Relaxed surfaces of TaSb2KO6 (Pa-3)

Miller indices refer to the conventional cell with roughly a = 8.8 Å. A slab's termination, or an adsorbate's site, needn't be the most stable one. Unless it was free, the lattice is the bulk crystal's, which may come from another functional.

A (100) slab (8 K, 48 O, 16 Sb and 8 Ta atoms), relaxed in r2SCAN with the first 40 atoms held:
80
Lattice="8.7882 0 0 0 8.7882 0 0 0 32.5511" pbc="T T F"
Sb 2.49 1.904 12.174
Sb 1.904 6.299 12.174
O 8.088 0.524 12.291
O 5.095 4.918 12.291
O 3.87 2.607 13.378
O 0.524 7.001 13.378
O 1.787 0.701 13.554
O 2.607 5.095 13.554
Ta 0 0 14.079
K 4.394 0 14.079
K 0 4.394 14.079
Ta 4.394 4.394 14.079
O 6.182 3.694 14.603
O 7.001 8.088 14.603
O 8.264 1.787 14.779
O 4.918 6.182 14.779
O 3.694 3.87 15.866
O 0.701 8.264 15.866
Sb 6.884 2.49 15.983
Sb 6.299 6.884 15.983
Sb 2.49 2.49 16.568
Sb 1.904 6.884 16.568
O 8.088 3.87 16.685
O 5.095 8.264 16.685
O 3.87 1.787 17.772
O 0.524 6.182 17.772
O 1.787 3.694 17.948
O 2.607 8.088 17.948
K 0 0 18.473
Ta 4.394 0 18.473
Ta 0 4.394 18.473
K 4.394 4.394 18.473
O 6.182 0.701 18.997
O 7.001 5.095 18.997
O 8.264 2.607 19.173
O 4.918 7.001 19.173
O 3.694 0.524 20.26
O 0.701 4.918 20.26
Sb 6.884 1.904 20.377
Sb 6.299 6.299 20.377
Sb 1.034 2.147 8.268
O 8.184 3.37 8.312
Sb 3.36 6.541 8.268
O 4.998 7.764 8.312
K 5.557 3.473 8.395
K 7.625 7.867 8.395
O 3.648 1.727 8.62
O 0.747 6.121 8.62
O 1.653 3.534 9.465
O 2.741 7.928 9.465
Ta 4.3 0.368 9.577
O 0.199 1.011 9.647
Ta 0.094 4.762 9.577
O 4.195 5.405 9.647
O 6.183 0.897 9.911
O 6.999 5.291 9.911
Sb 7.649 1.77 10.916
Sb 5.533 6.164 10.916
O 3.8 0.637 11.43
O 0.594 5.031 11.43
O 8.194 0.637 21.121
O 4.988 5.031 21.121
Sb 3.255 1.77 21.635
Sb 1.139 6.164 21.635
O 1.789 0.897 22.64
O 2.605 5.291 22.64
O 4.593 1.011 22.904
O 8.589 5.405 22.904
Ta 8.694 0.368 22.974
Ta 4.488 4.762 22.974
O 6.047 3.534 23.087
O 7.135 7.928 23.087
O 8.042 1.727 23.932
O 5.141 6.121 23.932
O 3.79 3.37 24.239
K 1.163 3.473 24.156
O 0.604 7.764 24.239
K 3.231 7.867 24.156
Sb 5.428 2.147 24.283
Sb 7.754 6.541 24.283

A (210) slab (12 K, 72 O, 24 Sb and 12 Ta atoms), relaxed in r2SCAN with the first 50 atoms held:
120
Lattice="8.7882 0 0 0 19.6509 0 0 0 27.3678" pbc="T T F"
Sb 6.299 1.375 11.555
Sb 6.884 11.201 11.555
O 3.694 6.496 11.71
O 3.87 9.286 11.727
O 0.701 16.322 11.71
O 0.524 19.112 11.727
Sb 1.904 0.852 11.817
Sb 2.49 10.677 11.817
O 7.001 3.148 12.015
O 6.182 12.974 12.015
O 8.088 5.763 12.077
O 5.095 15.589 12.077
Ta 0 3.93 12.407
K 4.394 3.93 12.407
K 0 13.756 12.407
Ta 4.394 13.756 12.407
O 0.701 2.097 12.738
O 3.694 11.923 12.738
O 1.787 4.712 12.799
O 2.607 14.538 12.799
Sb 6.884 7.009 12.997
Sb 6.299 16.834 12.997
O 5.095 1.364 13.104
O 8.264 8.4 13.087
O 8.088 11.19 13.104
O 4.918 18.225 13.087
Sb 2.49 6.485 13.259
Sb 1.904 16.311 13.259
O 2.607 0.156 13.511
O 1.787 9.981 13.511
O 8.264 4.103 14.319
O 4.918 13.928 14.319
K 0 0 14.372
Ta 4.394 0 14.372
O 3.87 5.722 14.425
Ta 0 9.825 14.372
K 4.394 9.825 14.372
O 0.524 15.548 14.425
O 7.001 9.67 15.233
O 6.182 19.495 15.233
Sb 6.884 3.34 15.486
Sb 6.299 13.166 15.486
O 0.701 8.461 15.64
O 3.694 18.287 15.64
O 3.87 1.426 15.658
Sb 2.49 2.817 15.747
O 0.524 11.251 15.658
Sb 1.904 12.642 15.747
O 6.182 5.113 15.945
O 7.001 14.939 15.945
O 4.59 1.545 7.259
O 8.592 11.371 7.259
K 7.19 1.501 7.72
K 5.992 11.326 7.72
Sb 2.797 9.012 8.14
Sb 1.597 18.838 8.14
O 1.863 2.863 8.234
O 2.532 12.688 8.234
O 7.577 4.196 8.31
O 5.605 14.022 8.31
Ta 3.704 2.163 8.641
O 4.467 3.981 8.597
Ta 0.691 11.989 8.641
O 8.715 13.807 8.597
Sb 0.777 4.442 8.754
Sb 3.617 14.268 8.754
O 2.821 0.379 9.069
O 4.527 9.335 9.073
O 1.573 10.205 9.069
O 8.655 19.16 9.073
O 5.308 6.617 9.156
O 7.874 16.443 9.156
Sb 5.98 4.794 9.506
O 2.599 7.655 9.537
Sb 7.203 14.619 9.506
O 1.795 17.48 9.537
O 4.876 1.909 10.253
O 8.307 11.734 10.253
Ta 4.429 7.838 10.441
K 0.065 8.063 10.393
Ta 8.753 17.663 10.441
K 4.329 17.889 10.393
O 0.519 3.758 10.53
O 3.875 13.583 10.53
O 6.178 7.834 11.364
O 7.004 17.66 11.364
K 0.421 5.89 15.783
K 3.973 15.716 15.783
O 5.226 7.696 16.185
O 7.956 17.522 16.185
Ta 4.288 5.961 16.406
Ta 0.107 15.786 16.406
O 3.588 4.113 16.661
O 0.806 13.938 16.661
O 2.687 6.832 16.829
O 1.707 16.658 16.829
O 8.291 3.779 16.891
O 4.891 13.605 16.891
Sb 6.521 8.922 16.993
Sb 6.661 18.748 16.993
O 8.004 0.54 17.34
O 5.179 10.366 17.34
O 1.61 2.203 17.413
O 2.784 12.028 17.413
Sb 1.443 8.313 17.492
Sb 2.951 18.139 17.492
O 0.075 7.155 18.028
O 4.319 16.98 18.028
Ta 8.559 2.176 18.144
Ta 4.623 12.001 18.144
O 5 5.627 18.222
O 8.182 15.453 18.222
Sb 6.883 4.994 18.306
Sb 6.299 14.82 18.306
O 6.625 3.036 18.524
O 6.557 12.861 18.524
K 3.776 3.04 19.05
K 0.618 12.865 19.05
O 0.257 2.188 19.821
O 4.137 12.014 19.821

A (201) slab (12 K, 72 O, 24 Sb and 12 Ta atoms), relaxed in r2SCAN with the first 45 atoms held:
120
Lattice="8.7882 0 0 0 19.6509 0 0 0 27.1692" pbc="T T F"
O 5.095 1.268 11.529
Sb 6.299 2.817 11.518
O 3.87 18.365 11.467
O 6.182 6.287 11.71
Sb 6.299 13.166 11.78
Sb 1.904 2.555 12.041
O 1.787 9.433 12.111
Sb 1.904 12.904 12.303
O 0.701 14.453 12.292
O 8.264 17.006 12.354
O 2.607 0.861 12.738
O 8.264 7.913 12.72
O 3.694 5.565 12.761
K 0 0 12.893
Ta 4.394 0 12.893
Ta 0 9.825 12.893
K 4.394 9.825 12.893
O 5.095 14.086 13.025
O 6.182 18.79 13.049
O 0.524 11.737 13.066
O 0.524 2.645 13.432
O 8.088 5.198 13.494
Sb 6.884 6.747 13.483
O 7.001 10.218 13.675
Sb 6.884 17.096 13.745
Sb 2.49 6.485 14.007
O 2.607 13.364 14.076
O 4.918 1.285 14.319
Sb 2.49 16.834 14.268
O 3.694 18.383 14.257
O 1.787 4.791 14.703
O 0.701 9.495 14.726
O 4.918 11.844 14.685
Ta 0 3.93 14.858
K 4.394 3.93 14.858
K 0 13.756 14.858
Ta 4.394 13.756 14.858
O 7.001 3.069 15.014
O 3.87 15.668 15.031
O 8.088 18.016 14.99
O 3.87 6.575 15.397
Sb 6.299 10.677 15.448
O 5.095 9.129 15.459
O 6.182 14.148 15.64
Sb 6.299 1.375 15.71
O 8.571 1.068 7.974
O 5.341 11.771 8.003
Sb 2.071 15.179 8.031
K 7.908 12.661 8.133
Sb 7.085 6.015 8.188
Sb 1.867 4.955 8.295
O 8.5 10.222 8.266
O 2.86 13.381 8.257
O 1.875 3.014 8.545
O 8.663 4.587 8.829
K 4.364 1.75 8.909
O 3.347 16.305 9.019
O 5.242 18.611 9.04
Ta 0.035 2.392 9.094
Ta 4.028 12.149 9.107
O 5.437 5.915 9.177
O 8.031 7.38 9.157
Sb 7.28 9.382 9.385
O 0.734 14.785 9.382
O 6.962 2.597 9.66
O 7.581 16.902 9.688
Sb 2.864 18.129 9.793
Sb 6.966 18.713 9.755
O 3.378 10.555 9.924
O 2.634 5.431 9.981
Sb 2.296 8.901 10.302
O 4.842 13.196 10.417
O 0.642 1.653 10.743
O 1.485 17.062 10.747
O 4.812 3.916 10.921
O 3.805 7.756 10.938
Ta 4.453 5.88 10.972
O 8.14 10.027 11.044
O 7.125 14.717 10.996
Ta 0.033 15.796 10.958
K 4.882 15.947 11.048
K 0.305 6.025 11.21
Sb 2.115 10.353 15.796
O 1.854 17.555 15.955
Sb 1.462 0.855 16.177
O 0.646 2.635 16.246
O 8.24 5.193 16.206
O 8.364 15.734 16.379
O 2.621 8.694 16.641
O 3.484 13.462 16.554
Ta 0.121 17.426 16.844
O 5.059 2.409 16.906
Ta 4.51 7.988 17.004
O 0.103 19.498 17.139
O 6.317 7.063 17.203
O 8.02 12.953 17.341
O 1.061 10.996 17.356
Sb 6.81 14.465 17.495
K 3.904 17.497 17.478
Sb 2.219 5.454 17.656
O 2.606 1.015 17.823
Sb 7.496 5.698 17.931
O 3.501 6.737 18.267
O 4.78 9.204 18.281
O 1.491 16.917 18.318
Ta 3.908 2.254 18.408
Sb 3.694 14.004 18.407
O 0.564 6.342 18.49
O 5.439 13.158 18.483
O 7.778 17.332 18.512
Ta 0.649 12.429 18.608
O 3.119 3.896 18.844
K 1.785 8.893 19.097
O 2.542 12.616 19.104
O 0.373 14.397 19.2
K 7.343 0.303 19.264
K 6.169 10.915 19.487
O 4.899 1.467 19.658
Sb 0.293 16.268 19.698
O 8.702 11.462 19.889

A (111) slab (12 K, 72 O, 24 Sb and 12 Ta atoms), relaxed in r2SCAN with the first 50 atoms held:
120
Lattice="12.4283 0 0 6.2142 10.7633 0 0 0 30.7815" pbc="T T F"
O 8.553 1.206 12.056
O 2.982 2.753 12.056
O 7.107 6.804 12.056
K 0 0 12.854
K 6.214 0 12.854
K 3.107 5.382 12.854
K 9.321 5.382 12.854
O 11.535 3.959 13.652
O 15.66 8.01 13.652
O 10.09 9.557 13.652
Sb 8.907 1.555 13.953
Sb 3.107 2.272 13.953
Sb 6.628 6.937 13.953
O 7.08 2.2 14.257
O 4.58 3.532 14.257
O 6.983 5.031 14.257
O 14.188 3.603 14.461
O 8.455 7.438 14.461
O 14.642 10.485 14.461
Sb 12.428 7.176 14.629
O 12.304 1.628 15.066
O 17.295 9.841 15.066
O 7.687 10.057 15.066
Ta 6.214 3.588 15.391
Ta 12.428 3.588 15.391
Ta 9.321 8.969 15.391
Ta 15.535 8.969 15.391
O 12.553 5.547 15.716
O 10.956 7.882 15.716
O 13.776 8.098 15.716
Sb 0 0 16.152
O 10.669 3.572 16.321
O 16.429 7.454 16.321
O 10.187 10.501 16.321
O 5.446 2.144 16.525
O 7.849 3.644 16.525
O 5.348 4.975 16.525
Sb 5.8 0.239 16.828
Sb 9.321 4.904 16.828
Sb 3.521 5.621 16.828
O 13.322 3.216 17.13
O 8.553 8.382 17.13
O 15.411 9.929 17.13
K 3.107 1.794 17.928
K 9.321 1.794 17.928
K 6.214 7.176 17.928
K 12.428 7.176 17.928
O 5.321 0.372 18.726
O 9.446 4.422 18.726
O 3.876 5.969 18.726
K 7.024 4.602 7.946
K 14.917 8.912 8.294
O 10.081 2.904 8.791
Sb 3.615 5.606 8.798
O 4.693 7.29 8.832
O 3.669 0.568 8.859
O 8.577 0.502 9.236
O 12.087 8.481 9.243
O 2.739 3.381 9.333
O 11.875 5.568 9.318
O 7.426 6.728 9.263
Sb 11.65 10.499 9.324
Sb 10.093 4.8 9.366
Sb 12.442 0.18 9.498
O 14.444 6.515 9.491
O 5.295 5.035 10.065
Ta 9.253 1.791 10.227
Ta 3.163 1.904 10.231
O 7.758 3.211 10.178
Ta 6.078 7.262 10.313
Ta 12.695 7.006 10.421
O 6.221 9.198 10.441
O 5.142 2.113 10.471
O 1.477 0.9 10.578
O 11.048 0.983 10.634
O 10.44 3.954 11.143
O 10.775 10.273 11.075
Sb 6.146 3.61 11.246
O 4.343 7.162 11.448
O 13.83 8.215 11.474
O 11.041 7.408 11.559
O 12.974 5.578 11.798
Sb 9.688 8.807 11.836
Sb 12.32 3.749 11.869
Sb 15.702 8.725 11.858
Sb 12.582 3.375 18.946
Sb 9.078 8.945 18.943
Sb 15.669 9.198 18.961
O 11.989 1.527 19.217
O 17.586 9.579 19.212
O 7.797 10.406 19.19
O 2.041 3.214 19.609
Sb 6.205 3.568 19.644
O 8 7.372 19.609
O 8.689 0.158 19.664
O 12.659 8.818 20.015
O 13.706 6.138 20.079
O 10.872 6.585 20.101
Ta 6.235 10.757 20.446
Ta 9.335 5.387 20.535
Ta 15.527 5.429 20.54
O 6.611 1.92 20.638
O 4.552 4.024 20.615
O 7.422 4.784 20.607
Ta 12.374 10.733 20.552
Sb 12.444 7.215 21.124
Sb 2.686 2.405 21.333
Sb 6.93 7.287 21.324
O 10.834 0.091 21.544
Sb 9.036 0.958 21.468
O 16.119 6.736 21.517
O 7.051 9.275 21.527
O 10.917 10.534 21.528
O 0.953 1.391 21.554
O 10.187 4.227 21.55
O 14.652 4.203 21.981
O 8.709 6.718 21.985
O 13.773 10.522 21.96
K 12.13 3.335 22.854
K 9.295 9.251 22.927
